Relaxed point defects in InSbMgTe (Pca21)

Each is one defect in a periodic cell, named by the atoms that it adds and removes. Nearby atoms may have rearranged, and its site needn't be the most stable one. Unless it was free, the lattice is the bulk crystal's, which may come from another functional.

One Te vacancy (In12Mg12Sb12Te11, charge -2), relaxed in r2SCAN+rVV10:
47
Lattice="-7.9191 0 7.5169 0 -9.1838 7.5169 7.9191 9.1838 7.5169" pbc="T T T"
Sb 0.596 -1.242 2.827
In -0.23 1.553 3.515
Mg -0.705 -3.5 3.785
Te 3.239 3.418 6.345
Sb -0.671 1.218 6.438
Sb -4.599 -1.274 6.516
Te -0.57 -3.517 6.607
Mg 4.577 5.646 7.437
In 0.67 -0.993 7.469
In -3.246 1.002 7.496
Mg 0.673 3.404 7.533
Mg -3.214 -3.482 7.565
Mg 0.816 -5.564 8.1
Sb 0.525 -1.307 10.275
Sb 4.594 1.278 10.281
Sb -3.558 1.351 10.281
Te 0.595 3.439 10.343
Te 4.569 5.729 10.275
Sb -3.13 -7.97 10.379
Te -3.104 -3.515 10.376
Mg 2.633 -5.541 10.905
Mg -0.255 -3.961 10.977
In -4.66 -1.084 11.196
In 3.19 -0.995 11.171
In -0.87 1.014 11.174
In 3.283 8.201 11.219
Mg -4.595 -5.757 11.262
Mg 3.232 3.491 11.306
Mg -0.744 5.723 11.261
Te -0.556 -3.506 13.911
Sb -4.594 -1.269 14.027
Sb 3.327 -1.208 14.005
Sb -0.677 1.245 13.997
Te -4.639 -5.769 14.111
Te 3.342 3.431 14.112
Te -0.662 5.756 14.07
Sb 7.359 1.355 14.196
In 0.665 -1.043 14.943
Mg -3.188 -3.514 14.965
In -3.317 1.052 14.96
Mg 0.686 3.477 15.02
In 4.688 1.006 15.107
In 0.711 8.16 15.073
Te -3.362 -3.426 17.79
Sb 0.62 -1.217 17.783
Te 0.655 3.43 17.837
In -0.684 1.052 18.866

One Sb vacancy (In12Mg12Sb11Te12, charge +3), relaxed in r2SCAN+rVV10:
47
Lattice="-7.9191 0 7.5169 0 -9.1838 7.5169 7.9191 9.1838 7.5169" pbc="T T T"
Sb 0.625 -1.294 2.753
In -0.7 0.996 3.623
Mg -0.786 -3.498 3.785
Mg 3.226 3.456 3.819
Sb -4.635 -1.325 6.468
Sb -0.675 1.376 6.451
Te -0.603 -3.431 6.596
Te 3.374 3.384 6.583
In 0.724 -0.96 6.721
In -3.294 0.936 7.315
Mg 0.778 -5.71 7.449
Mg -3.256 -3.513 7.472
Mg 0.77 3.515 7.534
Mg 4.766 5.594 7.579
Sb -3.436 1.236 10.12
Te 0.673 -5.778 10.248
Sb -3.344 -7.911 10.291
Te -3.372 -3.422 10.263
Sb 4.561 1.348 10.256
Te 0.628 3.453 10.319
Te 4.527 5.744 10.344
Mg -4.743 -5.687 11.223
In -4.659 -1.028 11.205
Mg -0.693 5.745 11.248
In 3.241 8.185 11.203
In -1.072 1.525 11.442
Mg 3.215 3.527 11.398
Mg -1.04 -4.078 11.495
In 3.868 -0.991 11.486
Te -4.531 -5.781 14.015
Sb -4.471 -1.317 14.005
Sb 7.278 1.282 14.01
Te -0.594 5.804 14.035
Te -0.582 -3.411 14.102
Sb -0.615 1.32 14.138
Te 3.353 3.372 14.143
Sb 3.387 -1.335 14.159
In 0.734 -0.974 14.943
In -3.267 0.982 15.003
In 4.701 0.989 15.041
In 0.691 8.219 14.98
Mg -3.211 -3.582 15.057
Mg 0.751 3.606 15.07
Sb 0.625 -1.213 17.728
Te -3.37 -3.47 17.84
Te 0.554 3.461 17.841
In -0.684 1.033 18.734

One Sb vacancy (In12Mg12Sb11Te12, charge -3), relaxed in r2SCAN+rVV10:
47
Lattice="-7.9191 0 7.5169 0 -9.1838 7.5169 7.9191 9.1838 7.5169" pbc="T T T"
Sb 0.581 -1.153 2.744
Mg -0.739 -3.463 3.699
Mg 3.293 3.551 3.718
In -0.666 1.198 3.77
Te -0.633 -3.432 6.472
Sb -4.537 -1.183 6.537
Sb -0.53 1.169 6.573
Te 3.343 3.449 6.562
Mg 0.721 -5.628 7.495
Mg -3.208 -3.459 7.522
In -3.178 1.112 7.496
Mg 0.676 3.51 7.53
Mg 4.611 5.78 7.471
In 0.599 -1.132 8.136
Sb -3.307 -7.883 10.258
Te 0.638 -5.437 10.305
Te -3.143 -3.32 10.332
Sb 4.374 0.974 10.335
Sb -3.335 1.273 10.305
Te 0.593 3.099 10.345
Te 4.519 5.716 10.301
In 2.655 -1.435 10.945
Mg -0.22 -2.678 11.038
Mg -4.617 -5.594 11.218
In -0.788 0.234 11.244
Mg 3.221 3.353 11.238
In -4.691 -0.986 11.258
Mg -0.567 5.478 11.252
In 3.282 8.208 11.253
Te -0.517 -3.352 13.913
Sb 3.318 -1.2 13.878
Te -4.557 -5.679 14.031
Sb -0.675 1.26 13.999
Sb 7.292 1.279 14.015
Sb -4.753 -1.203 14.071
Te 3.33 3.464 14.083
Te -0.602 5.761 14.081
Mg -3.164 -3.352 14.906
In 0.745 -0.953 15.011
In -3.261 0.96 15.044
In 4.653 0.982 14.971
Mg 0.678 3.448 15.05
In 0.728 8.208 14.98
Te -3.134 -3.504 17.73
Sb 0.66 -1.318 17.82
Te 0.587 3.388 17.859
In -0.862 0.874 18.738

One Sb vacancy (In12Mg12Sb11Te12, charge +1), relaxed in r2SCAN+rVV10:
47
Lattice="-7.9191 0 7.5169 0 -9.1838 7.5169 7.9191 9.1838 7.5169" pbc="T T T"
Sb 0.749 -1.259 2.765
In -0.695 0.987 3.621
Mg -0.69 -3.504 3.712
Sb -4.613 -1.282 6.538
Sb -0.718 1.387 6.452
Te 3.332 3.418 6.536
Te -0.619 -3.427 6.554
In 0.726 -0.929 6.754
Mg 0.735 -5.706 7.498
Mg -3.267 -3.518 7.515
Mg 4.639 5.726 7.46
In -3.278 0.933 7.556
Mg 0.756 3.515 7.615
Sb -3.344 -7.901 10.245
Sb 4.523 1.338 10.236
Te 0.798 -5.822 10.307
Te -3.269 -3.464 10.331
Sb -2.883 1.162 10.33
Te 4.607 5.87 10.271
Te 0.555 3.446 10.395
In -4.504 -0.946 11.194
In 2.724 -0.631 11.209
In -0.097 0.656 11.156
Mg 3.234 3.631 11.222
Mg -4.72 -5.705 11.289
Mg -4.432 3.413 11.252
Mg -0.925 5.729 11.278
In 3.246 8.221 11.266
Mg -0.904 -4.083 11.589
Sb 3.249 -1.234 13.94
Sb -0.622 1.242 13.929
Sb -4.476 -1.283 14.012
Sb 7.231 1.281 14.045
Te 3.322 3.438 14.041
Te -4.552 -5.811 14.104
Te -0.64 5.778 14.077
Te -0.628 -3.397 14.219
In -3.226 1.046 14.969
In 4.591 1 14.96
Mg 0.689 3.481 15.002
In 0.668 8.202 14.978
In 0.728 -0.883 15.102
Mg -3.282 -3.56 15.169
Te 0.584 3.38 17.82
Te -3.627 -3.222 17.906
Sb 0.607 -1.287 17.858
In -0.788 0.956 18.771

One Sb vacancy (In12Mg12Sb11Te12, charge -1), relaxed in r2SCAN+rVV10:
47
Lattice="-7.9191 0 7.5169 0 -9.1838 7.5169 7.9191 9.1838 7.5169" pbc="T T T"
Sb 0.805 -1.376 2.684
In -0.596 0.884 3.51
Mg -0.673 -3.495 3.817
Sb -0.815 1.684 6.198
Sb -4.544 -1.234 6.531
Te 3.37 3.429 6.526
Te -0.61 -3.196 6.609
Mg 4.692 5.718 7.446
Mg 0.613 -5.543 7.473
In -3.274 1.096 7.476
Mg -3.198 -3.489 7.607
Mg 0.757 3.605 7.558
In 0.464 -0.509 7.825
Sb -3.296 -7.918 10.235
Sb 4.585 1.275 10.19
Te 0.811 -5.841 10.258
Sb -2.902 1.112 10.287
Te 0.622 3.346 10.329
Te 4.644 5.825 10.271
Te -3.142 -3.529 10.461
In -0.009 0.427 10.76
Mg -4.736 -5.706 11.24
Mg -4.436 3.368 11.227
Mg 3.295 3.55 11.201
Mg -0.863 5.667 11.167
In 3.283 8.193 11.244
In -4.505 -0.996 11.297
In 2.796 -0.694 11.263
Mg -1.156 -4.913 12.048
Sb -0.607 1.202 13.687
Sb 3.299 -1.231 14.005
Sb 7.255 1.306 14.044
Te 3.338 3.488 14.042
Te -0.602 5.771 13.989
Te -4.672 -5.687 14.072
Sb -4.823 -1.128 14.106
Te -0.681 -3.306 14.272
In -3.15 0.967 14.894
Mg 0.65 3.408 14.915
In 0.719 8.204 14.926
In 0.718 -0.829 15.046
In 4.604 1.034 14.955
Mg -3.398 -3.354 15.099
Sb 0.638 -1.277 17.822
Te 0.568 3.387 17.768
Te -3.583 -3.27 17.895
In -0.757 0.958 18.774

One Sb vacancy (In12Mg12Sb11Te12, charge -2, atomic moments summing to 0.5 μB), relaxed in r2SCAN+rVV10:
47
Lattice="-7.9191 0 7.5169 0 -9.1838 7.5169 7.9191 9.1838 7.5169" pbc="T T T"
Sb 0.588 -1.191 2.758
In -0.684 1.137 3.749
Mg 3.31 3.525 3.737
Mg -0.73 -3.479 3.764
Sb -4.567 -1.224 6.528
Sb -0.632 1.29 6.549
Te -0.627 -3.359 6.573
Te 3.362 3.429 6.565
Mg 0.705 -5.62 7.522
In -3.277 1.091 7.481
Mg 0.698 3.566 7.485
Mg 4.637 5.747 7.504
Mg -3.23 -3.465 7.576
In 0.52 -0.924 8.044
Sb -3.317 -7.899 10.264
Te 0.647 -5.515 10.332
Sb 4.384 0.953 10.32
Sb -3.352 1.235 10.292
Te 0.626 3.204 10.299
Te 4.542 5.706 10.33
Te -3.095 -3.295 10.392
In -0.652 0.462 10.932
In 2.689 -1.457 11.042
Mg -0.128 -2.789 11.068
Mg -4.614 -5.599 11.21
In 3.272 8.188 11.246
In -4.71 -1.004 11.311
Mg 3.261 3.342 11.252
Mg -0.597 5.535 11.271
Te -0.545 -3.323 13.911
Sb 3.348 -1.227 13.92
Sb -0.659 1.175 13.855
Te -4.598 -5.688 14.022
Sb 7.295 1.282 14.031
Sb -4.782 -1.217 14.149
Te 3.335 3.449 14.097
Te -0.601 5.741 14.089
Mg -3.193 -3.402 14.936
In 0.765 -0.962 15.002
In -3.228 0.948 15.021
In 4.662 0.983 14.978
Mg 0.658 3.388 15
In 0.714 8.193 14.987
Te -3.163 -3.519 17.746
Sb 0.651 -1.3 17.803
Te 0.578 3.383 17.835
In -0.851 0.886 18.756

One Mg vacancy (In12Mg11Sb12Te12, charge -2), relaxed in r2SCAN+rVV10:
47
Lattice="-7.9191 0 7.5169 0 -9.1838 7.5169 7.9191 9.1838 7.5169" pbc="T T T"
Sb 0.63 -1.236 2.774
Mg -0.729 -3.492 3.747
Mg 3.259 3.471 3.822
In -0.695 1.001 3.87
Sb -4.568 -1.228 6.503
Te -0.592 -3.371 6.55
Sb -0.492 1.569 6.62
Te 3.193 3.402 6.592
In -3.117 1.007 7.438
Mg 4.631 5.592 7.442
Mg 0.723 -5.663 7.528
Mg -3.233 -3.484 7.497
In 0.68 -0.844 7.455
Te 0.586 3.394 10.143
Sb 4.574 1.266 10.238
Sb -3.301 -7.946 10.279
Te 0.609 -5.753 10.313
Te -3.331 -3.43 10.31
Sb 0.609 -1.237 10.259
Sb -3.316 1.25 10.254
Te 4.557 5.726 10.289
In 3.251 -1.014 11.202
In -0.658 1.088 11.223
Mg 3.121 3.461 11.229
Mg -0.673 5.58 11.248
In 3.237 8.163 11.205
Mg -4.659 -5.709 11.28
In -4.65 -0.993 11.259
Mg -0.693 -3.472 11.359
Sb 3.314 -1.28 14.016
Sb -0.627 1.244 14.034
Sb 7.285 1.277 14.008
Te -4.567 -5.752 14.08
Te -0.509 -3.572 14.111
Sb -4.586 -1.244 14.059
Te 3.351 3.416 14.06
Te -0.598 5.768 14.075
In 0.624 -1.105 14.908
In -3.29 1.105 14.918
Mg -3.137 -3.471 14.978
In 4.661 0.97 14.992
Mg 0.715 3.478 15.024
In 0.72 8.213 15.005
Sb 0.617 -1.295 17.747
Te -3.334 -3.437 17.812
Te 0.617 3.413 17.841
In -0.728 0.956 18.721

One Mg vacancy (In12Mg11Sb12Te12, charge -1, atomic moments summing to 0.5 μB), relaxed in r2SCAN+rVV10:
47
Lattice="-7.9191 0 7.5169 0 -9.1838 7.5169 7.9191 9.1838 7.5169" pbc="T T T"
Sb 0.622 -1.227 2.779
Mg -0.75 -3.487 3.747
In -0.677 1.076 3.762
Mg 3.252 3.486 3.834
Te -0.589 -3.318 6.549
Sb -4.532 -1.204 6.509
Sb -0.528 1.46 6.572
Te 3.162 3.394 6.601
Mg 4.651 5.583 7.437
Mg 0.695 -5.641 7.498
Mg -3.224 -3.476 7.508
In 0.782 -0.886 7.527
In -3.173 1.084 7.494
Te 0.569 3.371 10.082
Sb 4.569 1.265 10.232
Sb -3.324 -7.938 10.285
Te 0.619 -5.711 10.282
Te -3.355 -3.438 10.313
Sb 0.604 -1.233 10.306
Sb -3.324 1.26 10.294
Te 4.547 5.715 10.284
In -4.656 -1.006 11.248
In 3.261 -1.012 11.204
In -0.663 1.104 11.236
Mg 3.099 3.448 11.215
Mg -0.667 5.559 11.241
In 3.249 8.144 11.206
Mg -4.69 -5.709 11.281
Mg -0.73 -3.475 11.35
Sb 3.336 -1.288 14.011
Sb -4.534 -1.23 14.045
Sb -0.598 1.208 14.043
Sb 7.274 1.275 14.002
Te 3.359 3.431 14.05
Te -4.589 -5.726 14.08
Te -0.532 -3.632 14.101
Te -0.567 5.755 14.071
In 0.663 -1.153 14.924
In -3.263 1.128 14.918
Mg -3.14 -3.482 15.01
In 4.654 0.986 14.994
Mg 0.735 3.462 15.04
In 0.733 8.231 15.002
Te -3.331 -3.438 17.828
Sb 0.623 -1.302 17.758
Te 0.593 3.415 17.85
In -0.739 0.952 18.715

One In vacancy (In11Mg12Sb12Te12, charge -3), relaxed in r2SCAN+rVV10:
47
Lattice="-7.9191 0 7.5169 0 -9.1838 7.5169 7.9191 9.1838 7.5169" pbc="T T T"
Sb 0.66 -1.224 2.79
Mg 3.268 3.49 3.745
Mg -0.686 -3.469 3.853
In -0.649 1.039 3.924
Te -0.583 -3.399 6.59
Sb -4.533 -1.186 6.565
Sb 2.912 -1.16 6.619
Te 3.321 3.431 6.566
Sb -0.401 0.84 6.697
Mg 0.588 3.339 7.424
Mg 0.659 -5.644 7.517
Mg -3.169 -3.481 7.482
In -3.065 1.106 7.455
Mg 4.647 5.695 7.491
Sb 0.658 -1.179 9.811
Sb 4.59 1.221 10.244
Sb -3.271 -7.933 10.314
Te 0.612 -5.707 10.348
Te -3.302 -3.434 10.312
Sb -3.331 1.236 10.282
Te 0.601 3.418 10.295
Te 4.595 5.757 10.313
Mg -0.592 -3.281 11.188
In 3.088 -1.008 11.172
In -0.671 0.851 11.172
Mg 3.242 3.461 11.23
Mg -0.724 5.672 11.248
Mg -4.637 -5.691 11.294
In 3.275 8.187 11.283
In -4.619 -1.022 11.377
Te -0.648 -3.437 14.037
Sb 3.324 -1.235 13.998
Sb -0.661 1.211 13.991
Te -4.597 -5.717 14.093
Sb 7.301 1.231 14.054
Te 3.322 3.433 14.066
Te -0.61 5.742 14.066
Mg -3.357 -3.278 14.905
In -3.307 0.866 14.929
In 0.691 -1.036 14.982
In 4.666 1.007 15.025
Mg 0.681 3.438 15.02
In 0.753 8.176 15.044
Te -3.34 -3.401 17.789
Sb 0.65 -1.252 17.8
Te 0.629 3.431 17.833
In -0.725 1.002 18.766

One In vacancy (In11Mg12Sb12Te12, charge -2, atomic moments summing to 0.5 μB), loosely relaxed in r2SCAN+rVV10:
47
Lattice="-7.9191 0 7.5169 0 -9.1838 7.5169 7.9191 9.1838 7.5169" pbc="T T T"
Sb 0.636 -1.269 2.734
Mg 3.267 3.52 3.697
In -0.615 1.005 3.842
Mg -0.687 -3.504 3.875
Sb -4.525 -1.273 6.537
Te 3.33 3.504 6.528
Te -0.54 -3.396 6.614
Sb 2.787 -1.043 6.573
Sb -0.232 0.899 6.63
Mg 0.699 -5.683 7.501
Mg -3.137 -3.532 7.515
In -2.989 0.91 7.483
Mg 0.661 3.434 7.474
Mg 4.682 5.735 7.506
Sb 0.652 -1.194 9.836
Sb 4.573 1.249 10.248
Sb -3.261 -7.922 10.326
Te 0.606 -5.713 10.339
Sb -3.291 1.252 10.275
Te 0.602 3.41 10.315
Te 4.608 5.758 10.318
Te -3.321 -3.405 10.354
Mg -0.607 -3.291 11.214
In 3.081 -0.968 11.191
In -0.649 0.842 11.209
Mg -0.73 5.676 11.238
Mg -4.639 -5.686 11.312
In -4.673 -0.976 11.303
Mg 3.241 3.484 11.263
In 3.292 8.184 11.261
Sb 3.302 -1.234 14.007
Sb -0.703 1.194 14.018
Sb 7.288 1.224 14.032
Te -4.516 -5.809 14.113
Te -0.751 -3.428 14.064
Te 3.319 3.417 14.094
Te -0.598 5.735 14.052
Mg -3.484 -3.302 14.942
In -3.376 0.964 14.938
In 0.668 -1.052 14.997
In 4.664 0.996 15.032
Mg 0.671 3.425 15.032
In 0.748 8.171 14.994
Te -3.356 -3.355 17.782
Sb 0.658 -1.259 17.808
Te 0.633 3.415 17.844
In -0.731 0.992 18.743

One interstitial Te atom (In12Mg12Sb12Te13, charge -2), relaxed in r2SCAN+rVV10:
49
Lattice="-7.9191 0 7.5169 0 -9.1838 7.5169 7.9191 9.1838 7.5169" pbc="T T T"
Sb 0.603 -1.394 2.679
Mg -0.73 -3.585 3.712
In -0.623 0.904 3.708
Te 3.18 3.447 6.426
Te -0.634 -3.417 6.519
Sb -4.594 -1.244 6.461
Sb -0.632 1.294 6.476
Mg 4.587 5.696 7.303
Mg 0.649 -5.732 7.454
In 0.686 -0.953 7.467
In -3.293 1.078 7.488
Mg -3.226 -3.401 7.568
Mg 0.578 3.583 7.764
Te -1.951 3.68 9.082
Te 0.672 -5.83 10.243
Sb 4.625 1.349 10.219
Te 4.625 5.783 10.161
Sb -3.279 -7.991 10.331
Te -3.322 -3.578 10.34
Sb 0.49 -1.193 10.254
Sb -3.533 1.031 10.336
Te 1.1 3.251 10.604
Mg -4.482 3.62 11.039
Mg -0.818 5.384 11.018
Mg -4.754 -5.806 11.199
Mg -0.641 -3.552 11.197
In -0.829 1.072 11.18
In 3.241 8.105 11.174
In -4.732 -1.249 11.307
In 3.011 -0.646 11.32
Mg 3.625 3.562 11.497
Te -0.557 -3.286 13.928
Te -0.674 5.731 13.907
Te -4.698 -5.736 13.962
Sb 7.259 1.193 13.975
Sb -0.739 1.333 13.994
Sb -4.603 -1.323 14.111
Sb 3.236 -1.119 14.067
Te 3.401 3.469 14.256
In -3.381 1.086 14.921
In 0.684 8.101 14.914
In 0.613 -0.9 14.984
Mg 0.667 3.531 14.962
In 4.689 1.001 15.076
Mg -3.2 -3.52 15.195
Sb 0.616 -1.444 17.742
Te 0.542 3.294 17.769
Te -3.591 -2.93 18.044
In -0.745 0.785 18.698

One interstitial Te atom (In12Mg12Sb12Te13, charge -1, atomic moments summing to 0.6 μB), relaxed in r2SCAN+rVV10:
49
Lattice="-7.9191 0 7.5169 0 -9.1838 7.5169 7.9191 9.1838 7.5169" pbc="T T T"
Sb 0.669 -1.336 2.647
Mg 3.324 3.7 3.601
Mg -0.664 -3.547 3.704
In -0.643 0.906 3.681
Sb -4.619 -1.338 6.435
Te -0.611 -3.428 6.509
Sb -0.644 1.252 6.453
Te 3.206 3.441 6.458
In -3.329 0.98 7.362
Mg 4.598 5.691 7.352
Mg 0.624 -5.748 7.469
In 0.677 -0.98 7.461
Mg -3.191 -3.441 7.577
Mg 0.633 3.467 7.753
Te -1.976 3.649 9.024
Sb -3.407 1.237 10.235
Te 4.672 5.83 10.185
Sb -3.292 -7.955 10.307
Te 0.629 -5.808 10.264
Sb 0.519 -1.241 10.259
Sb 4.626 1.382 10.251
Te -3.313 -3.477 10.358
Te 1.084 3.263 10.591
Mg -0.834 5.376 11.047
Mg -4.753 -5.744 11.161
In -0.734 1.027 11.23
In 3.244 8.139 11.16
Mg -0.665 -3.555 11.301
In -4.69 -1.114 11.295
In 3.033 -0.645 11.313
Mg 3.619 3.618 11.498
Te -4.742 -5.801 13.929
Te -0.686 5.71 13.911
Sb 7.23 1.192 13.978
Sb -0.715 1.295 14.024
Te -0.621 -3.376 14.073
Sb -4.592 -1.265 14.091
Sb 3.215 -1.175 14.051
Te 3.404 3.454 14.255
In 0.664 8.102 14.873
In 0.612 -0.949 15.025
In -3.344 1.095 14.97
Mg 0.681 3.522 14.962
Mg -3.354 -3.566 15.145
In 4.655 0.961 15.056
Sb 0.61 -1.448 17.78
Te 0.543 3.305 17.76
Te -3.574 -2.93 17.984
In -0.737 0.806 18.704

One interstitial Sb atom (In12Mg12Sb13Te12, charge +1), relaxed in r2SCAN+rVV10:
49
Lattice="-7.9191 0 7.5169 0 -9.1838 7.5169 7.9191 9.1838 7.5169" pbc="T T T"
Sb 1.496 1.662 2.204
Sb 0.607 -1.626 2.645
Mg 3.432 3.73 3.791
In -0.609 0.634 3.859
Te -0.661 -3.385 6.417
Sb -4.59 -1.319 6.458
Te 3.327 3.375 6.527
Sb -0.621 1.225 6.563
Mg 0.792 -5.621 7.229
Mg -3.241 -3.554 7.448
In -3.27 0.923 7.434
In 0.679 -1.046 7.493
Mg 0.718 3.493 7.492
Mg 4.66 5.646 7.468
Te 1.089 -4.685 9.885
Sb -3.117 -7.931 10.246
Te -3.338 -3.501 10.248
Sb 0.528 -1.24 10.296
Sb -3.531 1.169 10.254
Sb 4.562 1.286 10.252
Te 0.551 3.414 10.288
Te 4.466 5.731 10.255
Mg -4.611 -5.788 11.212
In 3.204 -0.946 11.234
Mg 7.045 5.45 11.199
In 3.346 8.252 11.193
In -4.758 -1.23 11.266
In -0.704 1.057 11.333
Mg 3.178 3.474 11.283
Mg -0.568 5.736 11.313
Mg -0.85 -3.438 11.415
Te -4.457 -5.81 13.985
Sb 3.312 -1.29 14.011
Sb 7.269 1.266 13.988
Te -0.624 -3.416 14.144
Sb -4.618 -1.343 14.06
Sb -0.684 1.291 14.105
Te 3.326 3.357 14.077
Te -0.62 5.736 14.077
In 0.713 8.189 14.918
In 0.709 -0.975 14.98
In -3.314 0.943 14.992
In 4.674 0.943 14.981
Mg -3.252 -3.548 15.093
Mg 0.723 3.517 15.069
Sb 0.738 -1.251 17.763
Te -3.149 -3.246 17.863
Te 0.647 3.304 17.853
In -0.731 0.912 18.706

One interstitial Sb atom (In12Mg12Sb13Te12, charge +3), relaxed in r2SCAN+rVV10:
49
Lattice="-7.9191 0 7.5169 0 -9.1838 7.5169 7.9191 9.1838 7.5169" pbc="T T T"
Sb 0.643 -1.366 2.812
In -0.737 0.829 3.797
Mg 3.256 3.491 3.826
Mg -0.726 -3.567 3.855
Sb -4.545 -1.175 6.572
Te 3.418 3.374 6.586
Te -0.555 -3.35 6.673
Sb -0.653 1.164 6.652
In -3.57 1.396 7.274
Mg -3.275 -3.613 7.444
In 1.173 -1.013 7.473
Mg 0.809 3.451 7.596
Mg 4.769 5.637 7.577
Mg 0.675 -5.683 7.674
Sb -1.851 -0.9 8.542
Sb -3.21 1.194 10.173
Sb -3.3 -7.927 10.313
Te -3.27 -3.422 10.274
Sb 0.663 -1.278 10.293
Sb 4.635 1.29 10.292
Te 0.637 3.464 10.362
Te 4.605 5.757 10.379
Te 0.641 -5.92 10.46
Mg -4.715 -5.7 11.175
In -4.672 -1.016 11.195
In 3.291 8.168 11.225
Mg -0.645 -3.6 11.319
In 3.425 -0.979 11.328
In -0.544 1.081 11.342
Mg 3.261 3.497 11.312
Mg -0.725 5.698 11.353
Sb -4.23 -1.234 13.942
Te -4.678 -5.415 13.978
Te -0.473 -3.476 14.091
Sb 3.391 -1.321 14.098
Sb -0.495 1.276 14.112
Sb 7.344 1.292 14.058
Te 3.376 3.322 14.091
Te -0.531 5.793 14.127
In 0.783 -1.022 15.048
In 4.748 0.942 15.037
In -3.103 1.061 15.038
Mg -3.03 -3.471 15.123
Mg 0.787 3.553 15.092
In 0.696 8.22 15.077
Sb 0.66 -1.297 17.838
Te -3.353 -3.459 17.872
Te 0.575 3.398 17.868
In -0.662 0.956 18.787

One interstitial Sb atom (In12Mg12Sb13Te12, charge -1), relaxed in r2SCAN+rVV10:
49
Lattice="-7.9191 0 7.5169 0 -9.1838 7.5169 7.9191 9.1838 7.5169" pbc="T T T"
Sb 1.244 1.872 2.377
Sb 0.586 -1.543 2.796
In -0.819 0.757 3.769
Mg 3.26 3.466 3.782
Te -0.635 -3.472 6.515
Sb -0.686 1.204 6.524
Sb -4.615 -1.266 6.558
Te 3.334 3.389 6.567
Mg 0.719 -5.762 7.498
Mg -3.249 -3.528 7.477
In 0.67 -1.033 7.482
Mg 0.696 3.445 7.465
Mg 4.69 5.646 7.516
In -3.273 0.978 7.574
Te 1.099 -4.466 10.023
Sb -3.355 -7.98 10.245
Sb 4.609 1.203 10.218
Te -3.409 -3.444 10.277
Sb 0.694 -1.171 10.288
Te 0.725 3.474 10.272
Te 4.567 5.755 10.317
Sb -3.231 1.239 10.368
In 3.352 -1.095 11.187
In -4.727 -0.998 11.238
In -0.577 1.089 11.198
Mg -4.646 -5.742 11.275
Mg 3.317 3.443 11.261
Mg 7.155 5.44 11.278
In 3.224 8.189 11.278
Mg -0.902 -3.242 11.389
Mg -0.571 5.659 11.363
Sb -4.62 -1.316 14.036
Sb 3.327 -1.331 13.99
Sb -0.624 1.243 14.014
Sb 7.246 1.219 13.957
Te -4.549 -5.805 14.052
Te -0.677 -3.448 14.127
Te 3.34 3.365 14.066
Te -0.583 5.722 14.133
In 0.708 -1.027 14.947
In -3.257 0.949 14.942
In 4.656 0.92 14.972
Mg -3.304 -3.541 15.122
Mg 0.723 3.446 15.063
In 0.692 8.224 15.08
Sb 0.672 -1.347 17.734
Te 0.645 3.254 17.847
Te -3.129 -3.469 17.904
In -0.722 0.836 18.71

One interstitial Sb atom (In12Mg12Sb13Te12, charge -3), loosely relaxed in r2SCAN+rVV10:
49
Lattice="-7.9191 0 7.5169 0 -9.1838 7.5169 7.9191 9.1838 7.5169" pbc="T T T"
Sb 0.714 -1.451 2.781
Mg 3.13 3.885 3.596
Mg -0.732 -3.637 3.677
In -0.776 0.678 3.794
Te -0.693 -3.474 6.444
Sb -4.573 -1.277 6.445
Te 3.306 3.432 6.434
Sb -0.597 1.11 6.554
Mg 0.654 3.519 7.349
Mg 4.683 5.655 7.386
Mg -3.264 -3.532 7.465
In -3.232 0.991 7.454
Mg 0.808 -5.576 7.658
In 0.686 -1.136 7.763
Sb 2.071 -3.414 9.307
Sb -3.289 -8.002 10.186
Sb -3.704 1.462 10.188
Te 0.795 3.39 10.173
Te 4.575 5.7 10.22
Te -3.264 -3.388 10.253
Sb 4.584 1.085 10.283
Te 0.377 -6.142 10.417
Sb 0.235 -0.757 10.532
In 3.096 -1.268 10.937
Mg -0.462 -3.462 11.003
Mg -4.53 -5.705 11.201
Mg 3.348 3.362 11.235
In 3.244 8.189 11.153
In -4.599 -0.954 11.299
In -1.117 1.462 11.267
Mg -0.092 5.636 11.463
Sb 3.317 -1.34 13.817
Te -0.731 -3.44 13.908
Te -4.516 -5.815 13.969
Sb 7.356 1.28 14.027
Sb -4.596 -1.305 14.076
Sb -0.702 1.371 14.067
Te 3.35 3.339 14.056
Te -0.472 5.738 14.227
In 0.659 -1.039 14.734
In 4.703 0.854 14.899
In -3.321 1.009 14.99
In 0.778 8.229 15.062
Mg 0.777 3.439 15.166
Mg -3.306 -3.557 15.381
Sb 0.71 -1.295 17.592
Te 0.686 3.277 17.926
Te -2.603 -3.509 18.14
In -0.697 0.808 18.755

One interstitial Sb atom (In12Mg12Sb13Te12, charge +2, atomic moments summing to 0.5 μB), loosely relaxed in r2SCAN+rVV10:
49
Lattice="-7.9191 0 7.5169 0 -9.1838 7.5169 7.9191 9.1838 7.5169" pbc="T T T"
Sb 0.651 -1.349 2.778
In -0.745 0.816 3.819
Mg 3.253 3.494 3.813
Mg -0.704 -3.54 3.865
Sb -4.699 -1.221 6.455
Te 3.398 3.36 6.58
Te -0.533 -3.362 6.674
Sb -0.657 1.139 6.678
In -3.633 1.255 7.249
Mg -3.267 -3.46 7.457
In 1.163 -1.028 7.52
Mg 0.791 3.43 7.597
Mg 4.725 5.622 7.605
Mg 0.691 -5.688 7.661
Sb -1.853 -0.861 8.593
Sb -3.203 1.209 10.182
Sb -3.312 -7.921 10.329
Te -3.268 -3.42 10.299
Sb 0.786 -1.284 10.337
Sb 4.647 1.273 10.319
Te 0.681 3.447 10.366
Te 4.611 5.768 10.398
Te 0.632 -5.923 10.455
Mg -4.697 -5.684 11.214
In -4.662 -1.007 11.2
In 3.214 8.179 11.159
Mg -0.621 -3.567 11.288
In -0.509 1.04 11.333
Mg 3.3 3.493 11.335
Mg -0.693 5.67 11.342
In 3.438 -1.01 11.358
Te -4.637 -5.461 14.017
Sb -4.244 -1.237 13.951
Sb 7.319 1.312 14.043
Te -0.461 -3.49 14.067
Sb 3.438 -1.289 14.136
Sb -0.499 1.286 14.104
Te 3.402 3.414 14.121
Te -0.595 5.749 14.121
In 0.792 -1.022 14.988
In 0.621 8.2 15.019
Mg -3.019 -3.465 15.116
In 4.732 1.01 15.051
In -3.103 1.051 15.06
Mg 0.8 3.551 15.089
Sb 0.604 -1.294 17.768
Te -3.311 -3.483 17.874
Te 0.601 3.42 17.87
In -0.653 0.977 18.771
